Relaxed structures: I4/mcm Zr2Si(101) on P63mc AlN(11-20)

4 cells of Zr2Si(101) on 4 of AlN(11-20), with [1-1-1] along [1-100]; the film is strained by +0.0% and −4.7% in the plane and +1.4% along its normal. The learned potential PET-MAD placed the film on the substrate, for up to three pairs of terminations. DFT then relaxed up to 6 Å on each side of the interface, with the rest of the substrate held and the rest of the film rigid, and the same atoms of each slab alone.

The interface (96 Al, 96 N, 24 Si and 48 Zr atoms), relaxed in r2SCAN+rVV10:
264
Lattice="0 5.3721 0 -19.8872 0 0 0 0 43.2" pbc="T T F"
N -16.78 0.896 6.617
N -11.808 0.896 6.617
N -6.837 0.896 6.617
N -1.865 0.896 6.617
N -19.265 4.478 6.618
N -14.293 4.478 6.618
N -9.321 4.478 6.618
N -4.349 4.478 6.618
Al -15.018 0.734 6.788
Al -10.046 0.734 6.788
Al -5.074 0.734 6.788
Al -0.103 0.734 6.788
Al -17.502 4.64 6.785
Al -12.53 4.64 6.785
Al -7.559 4.64 6.785
Al -2.587 4.64 6.785
N -19.296 1.79 8.138
Al -17.4 1.804 8.1
N -14.324 1.79 8.138
Al -12.428 1.804 8.1
N -9.352 1.79 8.138
Al -7.456 1.804 8.1
N -4.381 1.79 8.138
Al -2.484 1.804 8.1
N -16.81 3.582 8.136
Al -14.915 3.568 8.099
N -11.838 3.582 8.136
Al -9.943 3.568 8.099
N -6.867 3.582 8.136
Al -4.971 3.568 8.099
N -1.895 3.582 8.136
Al 0.001 3.568 8.099
N -16.824 0.905 9.693
Al -14.924 0.891 9.712
N -11.853 0.905 9.693
Al -9.953 0.891 9.712
N -6.881 0.905 9.693
Al -4.981 0.891 9.712
N -1.909 0.905 9.693
Al -0.009 0.891 9.712
N -19.31 4.468 9.693
Al -17.409 4.482 9.711
N -14.338 4.468 9.693
Al -12.438 4.482 9.711
N -9.366 4.468 9.693
Al -7.466 4.482 9.711
N -4.394 4.468 9.693
Al -2.494 4.482 9.711
N -19.305 1.79 11.246
Al -17.41 1.794 11.247
N -14.333 1.79 11.246
Al -12.438 1.794 11.247
N -9.361 1.79 11.246
Al -7.466 1.794 11.247
N -4.389 1.79 11.246
Al -2.494 1.794 11.247
N -16.82 3.582 11.245
Al -14.924 3.579 11.247
N -11.848 3.582 11.245
Al -9.952 3.579 11.247
N -6.876 3.582 11.245
Al -4.98 3.579 11.247
N -1.904 3.582 11.245
Al -0.009 3.579 11.247
N -16.821 0.895 12.794
Al -14.924 0.895 12.794
N -11.849 0.895 12.794
Al -9.952 0.895 12.794
N -6.878 0.895 12.794
Al -4.98 0.895 12.794
N -1.906 0.895 12.794
Al -0.008 0.895 12.794
N -19.307 4.477 12.794
Al -17.41 4.477 12.794
N -14.335 4.477 12.794
Al -12.438 4.477 12.794
N -9.364 4.477 12.794
Al -7.466 4.477 12.794
N -4.392 4.477 12.794
Al -2.494 4.477 12.794
N -19.307 1.791 14.345
Al -17.41 1.791 14.345
N -14.335 1.791 14.345
Al -12.438 1.791 14.345
N -9.364 1.791 14.345
Al -7.466 1.791 14.345
N -4.392 1.791 14.345
Al -2.494 1.791 14.345
N -16.821 3.581 14.345
Al -14.924 3.581 14.345
N -11.849 3.581 14.345
Al -9.952 3.581 14.345
N -6.878 3.581 14.345
Al -4.98 3.581 14.345
N -1.906 3.581 14.345
Al -0.008 3.581 14.345
N -16.821 0.895 15.896
Al -14.924 0.895 15.896
N -11.849 0.895 15.896
Al -9.952 0.895 15.896
N -6.878 0.895 15.896
Al -4.98 0.895 15.896
N -1.906 0.895 15.896
Al -0.008 0.895 15.896
N -19.307 4.477 15.896
Al -17.41 4.477 15.896
N -14.335 4.477 15.896
Al -12.438 4.477 15.896
N -9.364 4.477 15.896
Al -7.466 4.477 15.896
N -4.392 4.477 15.896
Al -2.494 4.477 15.896
N -19.307 1.791 17.446
Al -17.41 1.791 17.446
N -14.335 1.791 17.446
Al -12.438 1.791 17.446
N -9.364 1.791 17.446
Al -7.466 1.791 17.446
N -4.392 1.791 17.446
Al -2.494 1.791 17.446
N -16.821 3.581 17.446
Al -14.924 3.581 17.446
N -11.849 3.581 17.446
Al -9.952 3.581 17.446
N -6.878 3.581 17.446
Al -4.98 3.581 17.446
N -1.906 3.581 17.446
Al -0.008 3.581 17.446
N -16.808 0.87 18.978
Al -14.91 0.861 18.996
N -11.849 0.878 19.012
Al -9.95 0.891 19.013
N -6.888 0.919 19.021
Al -4.99 0.928 19.012
N -1.91 0.923 19.004
Al -0.013 0.901 18.985
N -14.326 4.439 19.01
N -19.303 4.487 18.983
Al -17.406 4.461 18.987
Al -12.429 4.453 19.008
N -9.365 4.467 19.008
Al -7.468 4.492 18.997
N -4.397 4.508 18.991
Al -2.502 4.507 18.982
Al -17.403 1.746 20.521
N -19.299 1.805 20.516
Al -2.509 1.86 20.539
N -16.806 3.523 20.506
Al -14.912 3.494 20.537
N -1.902 3.642 20.537
Al -0.008 3.592 20.518
N -14.325 1.704 20.575
Al -12.427 1.734 20.6
N -9.374 1.766 20.592
Al -7.47 1.827 20.588
N -4.403 1.856 20.553
N -11.846 3.535 20.55
Al -9.953 3.559 20.557
N -6.882 3.627 20.558
Al -4.987 3.645 20.553
N -16.794 0.783 22.041
N -19.27 4.522 22.039
Al -14.904 0.748 22.113
Al -0.027 0.925 22.055
N -1.905 1.003 22.092
N -14.321 4.331 22.122
Al -17.39 4.395 22.055
Al -12.435 4.386 22.119
N -9.358 4.453 22.122
Al -7.469 4.55 22.098
N -4.366 4.599 22.084
Al -2.48 4.593 22.066
N -11.866 0.809 22.178
Al -9.966 0.859 22.17
N -6.864 0.966 22.159
Al -4.966 1.01 22.154
N -19.271 1.859 23.524
N -16.787 3.424 23.529
Al -17.394 1.639 23.557
N -4.334 1.973 23.645
Al -14.916 3.329 23.596
N -11.832 3.41 23.594
Al -9.938 3.479 23.608
Al -19.851 3.662 23.564
N -6.843 3.672 23.604
Al -4.959 3.711 23.594
N -1.824 3.751 23.593
N -14.391 1.535 23.707
N -9.32 1.734 23.694
Al -2.424 1.978 23.69
Al -12.502 1.608 23.83
Al -7.422 1.876 23.77
Zr -1.966 5.051 25.337
Zr -11.988 4.196 25.536
Zr -6.949 4.734 25.46
Zr -19.533 1.485 25.581
Zr -17.176 3.485 25.634
Zr -9.771 1.198 25.81
Zr -4.791 1.793 25.801
Zr -14.877 0.403 25.861
Si -14.372 3.072 26.099
Si -9.379 3.869 26.105
Si -4.427 4.465 26.088
Si -19.758 4.168 26.85
Zr -12.532 1.441 27.505
Zr -7.536 2.417 27.601
Zr -2.447 3.353 27.643
Zr -17.453 0.065 27.744
Si -3.26 0.678 27.8
Si -8.327 5.16 27.926
Si -18.273 2.61 28.024
Si -13.352 4.166 27.97
Zr -0.626 0.935 28.43
Zr -15.589 2.614 28.415
Zr -10.655 3.825 28.426
Zr -5.653 4.94 28.456
Zr -4.967 2.388 29.615
Zr -14.977 0.051 29.733
Zr -9.983 1.271 29.664
Zr -0.037 3.901 29.79
Si -7.312 1.099 30.067
Si -2.301 2.411 30.144
Si -17.242 3.928 30.143
Si -12.291 5.296 30.072
Zr -13.013 2.593 30.425
Zr -8.052 3.794 30.419
Zr -3.08 5.085 30.443
Zr -17.973 1.23 30.495
Zr -0.605 1.126 31.818
Zr -15.52 2.469 31.818
Zr -10.548 3.812 31.818
Zr -5.577 5.155 31.818
Si -11.282 1.132 32.179
Si -6.31 2.475 32.179
Si -1.338 3.818 32.179
Si -16.254 5.161 32.179
Zr -8.598 1.034 32.575
Zr -3.627 2.377 32.575
Zr -18.542 3.72 32.575
Zr -13.57 5.063 32.575
Zr -17.946 1.186 33.895
Zr -12.974 2.529 33.895
Zr -8.002 3.872 33.895
Zr -3.031 5.215 33.895
Si -15.265 1.078 34.258
Si -10.293 2.421 34.258
Si -5.322 3.764 34.258
Si -0.35 5.107 34.258
Zr -6.066 1.089 34.662
Zr -1.094 2.432 34.662
Zr -16.009 3.775 34.662
Zr -11.037 5.118 34.662
Zr -8.639 1.019 35.932
Zr -3.667 2.362 35.932
Zr -18.582 3.705 35.932
Zr -13.611 5.048 35.932
Si -19.247 1.021 36.394
Si -14.275 2.364 36.394
Si -9.303 3.707 36.394
Si -4.331 5.05 36.394
Zr -16.571 0.941 36.633
Zr -11.6 2.284 36.633
Zr -6.628 3.627 36.633
Zr -1.656 4.97 36.633

The strained slab of I4/mcm Zr2Si(101) alone (24 Si and 48 Zr atoms), relaxed in r2SCAN+rVV10:
72
Lattice="0 5.3721 0 -19.8872 0 0 0 0 24" pbc="T T F"
Zr -2.05 1.298 6.503
Zr -16.965 2.642 6.503
Zr -11.994 3.984 6.502
Zr -7.021 5.326 6.502
Si -19.252 1.19 6.75
Si -14.28 2.533 6.749
Si -9.309 3.875 6.75
Si -4.336 5.218 6.75
Zr -9.989 1.193 7.222
Zr -5.018 2.536 7.222
Zr -0.046 3.879 7.222
Zr -14.961 5.222 7.222
Zr -12.547 1.124 8.476
Zr -7.575 2.467 8.476
Zr -2.603 3.81 8.476
Zr -17.519 5.153 8.476
Si -3.364 1.132 8.881
Si -18.28 2.475 8.881
Si -13.308 3.818 8.881
Si -8.336 5.161 8.881
Zr -0.683 1.031 9.243
Zr -15.598 2.373 9.243
Zr -10.626 3.717 9.243
Zr -5.654 5.06 9.243
Zr -10.016 1.192 10.557
Zr -5.044 2.535 10.557
Zr -0.072 3.878 10.557
Zr -14.988 5.221 10.557
Si -7.335 1.095 10.953
Si -2.364 2.438 10.953
Si -17.279 3.781 10.953
Si -12.307 5.124 10.953
Zr -18.012 1.105 11.333
Zr -13.04 2.448 11.333
Zr -8.068 3.791 11.333
Zr -3.097 5.134 11.333
Zr -0.625 1.069 12.68
Zr -15.541 2.412 12.68
Zr -10.569 3.755 12.68
Zr -5.597 5.098 12.68
Si -11.302 1.074 13.041
Si -6.331 2.417 13.041
Si -1.359 3.76 13.041
Si -16.274 5.103 13.041
Zr -8.619 0.977 13.438
Zr -3.647 2.32 13.438
Zr -18.563 3.663 13.438
Zr -13.591 5.006 13.438
Zr -17.967 1.128 14.757
Zr -12.995 2.471 14.757
Zr -8.023 3.814 14.757
Zr -3.051 5.157 14.757
Si -15.286 1.021 15.12
Si -10.314 2.364 15.12
Si -5.342 3.707 15.12
Si -0.37 5.05 15.12
Zr -6.086 1.032 15.524
Zr -1.114 2.375 15.524
Zr -16.03 3.718 15.524
Zr -11.058 5.061 15.524
Zr -8.659 0.962 16.794
Zr -3.688 2.305 16.794
Zr -18.603 3.648 16.794
Zr -13.631 4.991 16.794
Si -19.267 0.964 17.256
Si -14.296 2.307 17.256
Si -9.324 3.65 17.256
Si -4.352 4.993 17.256
Zr -16.592 0.883 17.495
Zr -11.62 2.226 17.495
Zr -6.648 3.57 17.495
Zr -1.677 4.912 17.495
